Relaxed structures: P42/mnm RuO2(100) on P42/mnm GeO2(110)

4 cells of RuO2(100) on 3 of GeO2(110), with [001] along [1-10]; the film is strained by +0.0% and −3.5% in the plane and +2.5% along its normal. The learned potential PET-MAD placed the film on the substrate, for up to three pairs of terminations. DFT then relaxed up to 6 Å on each side of the interface, with the rest of the substrate held and the rest of the film rigid, and the same atoms of each slab alone.

The interface (36 Ge, 120 O and 24 Ru atoms), relaxed in r2SCAN+rVV10:
180
Lattice="0 6.2219 0 -8.6258 0 0 0 0 46.08" pbc="T T F"
O -5.753 0.003 6.595
O -2.878 0.003 6.595
O -0.003 0.003 6.595
O -7.189 1.957 7.693
O -4.314 1.957 7.693
O -1.438 1.957 7.693
O -7.19 4.259 7.684
O -4.315 4.259 7.684
O -1.44 4.259 7.684
Ge -7.191 6.22 7.67
Ge -4.315 6.22 7.67
Ge -1.44 6.22 7.67
Ge -5.752 3.109 7.98
Ge -2.877 3.109 7.98
Ge -0.002 3.109 7.98
O -5.75 6.217 9.035
O -2.875 6.217 9.035
O 0 6.217 9.035
O -5.751 3.111 9.777
O -2.876 3.111 9.777
O -0.001 3.111 9.777
Ge -5.751 6.221 10.907
Ge -2.876 6.221 10.907
Ge 0 6.221 10.907
O -7.189 1.223 10.961
O -4.313 1.223 10.961
O -1.438 1.223 10.961
Ge -7.188 3.11 11.016
Ge -4.313 3.11 11.016
Ge -1.438 3.11 11.016
O -7.188 4.997 10.965
O -4.313 4.997 10.965
O -1.438 4.997 10.965
O -5.751 3.111 12.173
O -2.875 3.111 12.173
O 0 3.111 12.173
O -5.751 0 12.863
O -2.875 0 12.863
O 0 0 12.863
Ge -7.188 0 14.073
Ge -4.313 0 14.073
Ge -1.438 0 14.073
O -7.188 1.901 14.073
O -4.313 1.901 14.073
O -1.438 1.901 14.073
Ge -5.751 3.111 14.073
Ge -2.875 3.111 14.073
Ge 0 3.111 14.073
O -7.188 4.321 14.073
O -4.313 4.321 14.073
O -1.438 4.321 14.073
O -5.751 0 15.284
O -2.875 0 15.284
O 0 0 15.284
O -5.751 3.111 15.974
O -2.875 3.111 15.974
O 0 3.111 15.974
Ge -5.751 0 17.184
Ge -2.875 0 17.184
Ge 0 0 17.184
O -7.188 1.21 17.184
O -4.313 1.21 17.184
O -1.438 1.21 17.184
Ge -7.188 3.111 17.184
Ge -4.313 3.111 17.184
Ge -1.438 3.111 17.184
O -7.188 5.012 17.184
O -4.313 5.012 17.184
O -1.438 5.012 17.184
O -5.751 3.111 18.395
O -2.875 3.111 18.395
O 0 3.111 18.395
O -5.751 0 19.085
O -2.875 0 19.085
O 0 0 19.085
Ge -7.189 -0.001 20.248
Ge -4.311 0 20.247
O -7.18 1.888 20.29
O -4.313 1.893 20.303
O -1.446 1.887 20.289
Ge 0 3.109 20.328
O -7.182 4.333 20.29
O -4.313 4.33 20.306
O -1.444 4.333 20.287
Ge -1.438 6.221 20.253
Ge -5.75 3.111 20.367
Ge -2.876 3.111 20.352
O -2.877 0 21.486
O -0.002 0.001 21.482
O -5.744 6.221 21.472
O -8.624 3.108 22.172
O -2.878 3.109 22.237
O -5.745 3.109 22.262
Ge -8.62 6.22 23.293
Ge -5.748 6.219 23.268
Ge -2.876 6.22 23.292
O -7.177 1.159 23.498
O -4.317 1.163 23.533
O -1.438 1.155 23.542
Ge -1.422 3.11 23.496
O -7.178 5.057 23.495
O -4.316 5.054 23.53
O -1.438 5.064 23.54
Ge -7.186 3.108 23.572
Ge -4.316 3.109 23.648
O -0.025 3.112 24.577
O -5.776 3.109 24.727
O -2.807 3.109 24.66
O -7.66 1.495 26.284
O -7.66 4.733 26.281
O -3.704 1.482 26.371
O -3.702 4.748 26.368
Ru -2.964 3.115 27.049
Ru -7.053 3.114 27.145
Ru -7.103 0.003 27.259
Ru -2.935 0.004 27.265
O -1.873 1.585 27.883
O -1.872 4.644 27.882
O -6.137 1.57 28.046
O -6.136 4.658 28.044
O -8.371 0.004 28.62
O -8.333 3.115 28.558
O -4.017 0.004 28.749
O -3.993 3.115 28.663
Ru -0.631 1.573 29.406
Ru -0.63 4.657 29.406
Ru -4.899 1.575 29.515
Ru -4.899 4.654 29.515
O -5.799 0.004 30.342
O -1.515 0.004 30.269
O -1.514 3.115 30.281
O -5.803 3.115 30.35
O -7.986 1.56 30.874
O -3.635 1.561 30.936
O -7.985 4.671 30.874
O -3.635 4.669 30.936
Ru -7.12 0.005 31.75
Ru -2.773 0.005 31.769
Ru -7.124 3.116 31.755
Ru -2.774 3.116 31.773
O -6.251 1.559 32.645
O -1.938 1.559 32.645
O -6.251 4.67 32.645
O -1.938 4.67 32.645
O -8.41 0.007 33.154
O -4.097 0.007 33.154
O -8.41 3.118 33.154
O -4.097 3.118 33.154
Ru -4.928 1.552 34.047
Ru -0.615 1.552 34.047
Ru -4.928 4.663 34.047
Ru -0.615 4.663 34.047
O -5.781 3.108 34.909
O -1.468 3.108 34.909
O -5.781 6.219 34.909
O -1.468 6.219 34.909
O -7.937 1.555 35.477
O -3.624 1.555 35.477
O -7.937 4.666 35.477
O -3.624 4.666 35.477
Ru -7.071 0 36.347
Ru -2.758 0 36.347
Ru -7.071 3.111 36.347
Ru -2.758 3.111 36.347
O -6.198 1.555 37.201
O -1.885 1.555 37.201
O -6.198 4.666 37.201
O -1.885 4.666 37.201
O -8.338 3.109 37.803
O -4.025 3.109 37.803
O -8.338 6.22 37.803
O -4.025 6.22 37.803
Ru -4.992 1.55 38.646
Ru -0.679 1.55 38.646
Ru -4.992 4.661 38.646
Ru -0.679 4.661 38.646
O -5.588 3.106 39.552
O -1.276 3.106 39.552
O -5.588 6.217 39.552
O -1.276 6.217 39.552

The strained slab of P42/mnm RuO2(100) alone (48 O and 24 Ru atoms), relaxed in r2SCAN+rVV10:
72
Lattice="0 6.2219 0 -8.6258 0 0 0 0 26.88" pbc="T T F"
O -7.702 1.561 6.761
O -3.389 1.561 6.761
O -7.702 4.672 6.761
O -3.389 4.672 6.761
Ru -7.154 0.005 7.701
Ru -2.841 0.005 7.701
Ru -7.154 3.116 7.701
Ru -2.841 3.116 7.701
O -6.185 1.561 8.547
O -1.872 1.561 8.547
O -6.185 4.672 8.547
O -1.872 4.672 8.547
O -8.361 0.006 9.147
O -4.048 0.005 9.147
O -8.361 3.116 9.147
O -4.048 3.116 9.147
Ru -4.916 1.561 9.999
Ru -0.603 1.561 9.999
Ru -4.916 4.672 9.999
Ru -0.603 4.672 9.999
O -5.795 0.006 10.86
O -1.482 0.005 10.86
O -5.795 3.116 10.86
O -1.482 3.116 10.86
O -7.953 1.561 11.435
O -3.64 1.561 11.435
O -7.953 4.672 11.435
O -3.64 4.672 11.435
Ru -7.097 0.006 12.301
Ru -2.784 0.006 12.301
Ru -7.097 3.117 12.301
Ru -2.784 3.117 12.301
O -6.245 1.561 13.182
O -1.932 1.561 13.182
O -6.245 4.672 13.182
O -1.932 4.672 13.182
O -8.404 0.009 13.691
O -4.091 0.009 13.691
O -8.404 3.12 13.691
O -4.091 3.12 13.691
Ru -4.922 1.554 14.584
Ru -0.61 1.554 14.584
Ru -4.922 4.665 14.584
Ru -0.61 4.665 14.584
O -5.776 3.11 15.446
O -1.463 3.11 15.446
O -5.776 6.221 15.446
O -1.463 6.221 15.446
O -7.931 1.557 16.014
O -3.618 1.557 16.014
O -7.931 4.668 16.014
O -3.618 4.668 16.014
Ru -7.066 0.002 16.884
Ru -2.753 0.002 16.884
Ru -7.066 3.112 16.884
Ru -2.753 3.112 16.884
O -6.192 1.556 17.738
O -1.879 1.556 17.738
O -6.192 4.668 17.738
O -1.879 4.668 17.738
O -8.332 3.11 18.34
O -4.02 3.11 18.34
O -8.332 6.221 18.34
O -4.02 6.221 18.34
Ru -4.987 1.552 19.183
Ru -0.674 1.552 19.183
Ru -4.987 4.663 19.183
Ru -0.674 4.663 19.183
O -5.583 3.107 20.089
O -1.27 3.107 20.089
O -5.583 6.218 20.089
O -1.27 6.218 20.089
